Relaxed point defects in Ta3Nb2 (I4/mmm)

Each is one defect in a periodic cell, named by the atoms that it adds and removes. Nearby atoms may have rearranged, and its site needn't be the most stable one. Unless it was free, the lattice is the bulk crystal's, which may come from another functional.

One interstitial O atom (Nb20OTa30), relaxed in r2SCAN with the lattice free:
51
Lattice="1.6504 5.0104 -8.2604 1.6504 5.0104 8.2603 9.8808 -3.333 0" pbc="T T T"
Nb 6.57 3.415 -6.579
Ta 4.953 1.69 -4.977
Ta 8.242 1.705 -4.975
Ta 1.66 4.986 -4.958
Ta 4.948 5.018 -4.96
Ta 6.591 0.029 -3.339
Ta 9.897 -0.021 -3.339
Ta 3.309 3.332 -3.298
Ta 9.896 3.313 -3.283
Ta 6.598 3.365 -3.3
Ta 3.304 6.661 -3.281
Nb 8.274 -1.627 -1.7
Nb 1.666 1.643 -1.66
Nb 8.214 1.634 -1.7
Nb 4.941 1.697 -1.66
Nb 1.687 4.935 -1.679
Nb 4.976 5.017 -1.654
Nb 4.932 8.344 -1.654
Nb 8.298 5.023 -1.599
Nb 11.491 5.005 -1.599
Ta 0.018 0.012 0.001
Ta 3.291 0.002 0.001
Ta 9.898 -0.05 0.001
Ta 6.59 0.057 0.001
Ta 9.894 2.969 0.001
Ta 3.316 3.338 0.001
Ta 6.589 3.328 0.001
O 9.894 5.014 0.001
Ta 3.319 6.653 0.001
Ta 6.589 6.708 0.001
Ta 9.895 7.059 0.001
Nb 8.298 5.023 1.602
Nb 11.491 5.005 1.602
Nb 8.274 -1.627 1.702
Nb 1.666 1.643 1.662
Nb 8.214 1.634 1.702
Nb 4.941 1.697 1.662
Nb 1.687 4.935 1.682
Nb 4.976 5.017 1.656
Nb 4.932 8.344 1.656
Ta 6.591 0.029 3.341
Ta 9.897 -0.021 3.341
Ta 3.309 3.332 3.301
Ta 9.896 3.313 3.285
Ta 6.598 3.365 3.302
Ta 3.304 6.661 3.283
Ta 4.953 1.69 4.979
Ta 8.242 1.705 4.977
Ta 1.66 4.986 4.96
Ta 4.948 5.018 4.962
Nb 6.57 3.416 6.581
